Relaxed surfaces of YInSe3 (R3m)

Miller indices refer to the conventional cell with roughly a = 4.2 Å, c = 29.9 Å. A slab's termination, or an adsorbate's site, needn't be the most stable one. Unless it was free, the lattice is the bulk crystal's, which may come from another functional.

A (0001) slab (2 In, 6 Se and 2 Y atoms), relaxed in r2SCAN+rVV10 with the first 4 atoms held:
10
Lattice="4.1384 0 0 -2.0692 3.5839 0 0 0 31.6999" pbc="T T F"
Y 2.069 1.195 12.988
Se 0 0 14.407
Se 0 2.389 17.293
In 2.069 1.195 18.414
Se 0 0 7.618
In 0 2.389 8.766
Se 0 2.389 11.279
Se 2.069 1.195 20.927
Y 0 0 22.651
Se 0 2.389 24.026

A (11-20) slab (6 In, 18 Se and 6 Y atoms), relaxed in r2SCAN+rVV10:
30
Lattice="7.1679 0 0 2.3893 9.643 0 0 0 25.6459" pbc="T T F"
Se 7.242 8.137 7.249
Se 2.254 1.28 7.48
Se 4.802 4.6 7.53
Y 2.458 9.526 7.961
In 6.907 5.845 8.136
Y 3.566 0.068 9.517
Se 1.176 4.34 9.713
In 3.618 5.312 9.656
Se 5.999 1.417 9.778
Se 3.661 7.903 9.851
Se 2.416 1.41 11.712
Se 7.174 7.97 11.661
Se 4.823 4.294 11.789
In 7.205 5.434 11.853
Y 2.417 9.64 11.888
In 3.621 5.434 13.793
Y 6.001 9.64 13.758
Se 6 1.41 13.934
Se 1.239 4.294 13.857
Se 3.59 7.97 13.984
Se 7.245 7.903 15.795
Se 2.415 1.417 15.868
Se 4.76 4.34 15.932
In 7.202 5.312 15.99
Y 7.15 0.068 16.129
In 3.323 5.845 17.509
Y 6.042 9.526 17.685
Se 1.218 4.6 18.116
Se 5.838 1.28 18.166
Se 3.658 8.137 18.397

A (10-17) slab (12 In, 36 Se and 12 Y atoms), relaxed in r2SCAN+rVV10 with the first 30 atoms held:
60
Lattice="8.2767 0 0 -2.0692 12.7639 0 0 0 31.5456" pbc="T T F"
Se 2.069 7.195 12.897
Se 6.208 7.195 12.897
In 0 8.825 13.065
In 4.138 8.825 13.065
Y 2.069 2.378 13.912
Y 6.208 2.378 13.912
Se 0 4.232 13.885
Se 4.138 4.232 13.885
Se 0 0.324 14.112
Se 4.138 0.324 14.112
Se 0 9.543 15.605
Se 4.138 9.543 15.605
In 2.069 11.173 15.773
In 6.208 11.173 15.773
Y 0 4.726 16.62
Y 4.138 4.726 16.62
Se 2.069 6.58 16.593
Se 6.208 6.58 16.593
Se 2.069 2.673 16.819
Se 6.208 2.673 16.819
Se 2.069 11.891 18.312
Se 6.208 11.891 18.312
In 2.069 0.757 18.48
In 6.208 0.757 18.48
Y 2.069 7.074 19.327
Y 6.208 7.074 19.327
Se 0 8.928 19.301
Se 4.138 8.928 19.301
Se 0 5.021 19.527
Se 4.138 5.021 19.527
Se 2.068 12.166 8.436
Se 2.07 8.382 8.505
Se 6.209 8.403 8.522
Se 6.211 12.143 8.484
In -0.1 2.817 8.694
Y 0.016 10.277 8.792
Y 4.125 10.282 8.782
Se 4.144 4.935 10.004
In 2.162 6.492 10.247
In 6.123 6.496 10.242
Se 0.002 5.109 10.388
Y 4.134 0.14 11.103
Se 2.008 1.929 11.128
Se 6.261 1.929 11.128
Y 0.001 0.005 11.209
Se 0.045 10.832 11.511
Se 4.091 10.831 11.506
Se 6.217 1.404 21.016
Se 2.056 1.475 20.998
In -0.046 3.087 21.207
In 4.178 3.069 21.212
Y 0.159 9.362 21.978
Y 3.979 9.36 21.978
Se 2.068 7.334 22.317
Se 2.07 11.183 22.35
Se 6.208 7.599 22.728
In 2.07 4.961 23.313
Se -0.196 3.99 23.599
Se 4.337 3.989 23.592
Se 6.207 9.883 23.556

A (1 0 -1 10) slab (6 In, 18 Se and 6 Y atoms), relaxed in r2SCAN+rVV10 with the first 15 atoms held:
30
Lattice="4.1384 0 0 0 15.3526 0 0 0 29.562" pbc="T T F"
Se 0 3.254 12.152
Y 2.069 1.434 12.506
In 2.069 10.419 12.786
Se 0 8.785 12.908
Se 0 14.8 13.064
Se 2.069 6.043 14.403
Y 0 4.222 14.757
In 0 13.208 15.037
Se 2.069 11.574 15.159
Se 2.069 2.236 15.315
Se 0 8.832 16.654
Y 2.069 7.011 17.008
In 2.069 0.644 17.288
Se 0 14.363 17.41
Se 0 5.025 17.566
Se 0 12.814 7.677
Y 2.069 11.062 8.37
Se 0 9.154 8.482
Se 2.069 0.524 9.902
Y 0 14.075 10.158
In 0 7.519 10.464
Se 2.069 6.032 10.603
Se 2.069 12.148 10.934
Y 0 10.114 19.065
Se 2.069 11.787 19.343
In 0 3.259 19.42
Se 2.069 1.679 19.713
Se 2.069 8.283 20.016
In 2.069 5.875 20.609
Se 0 4.622 21.691
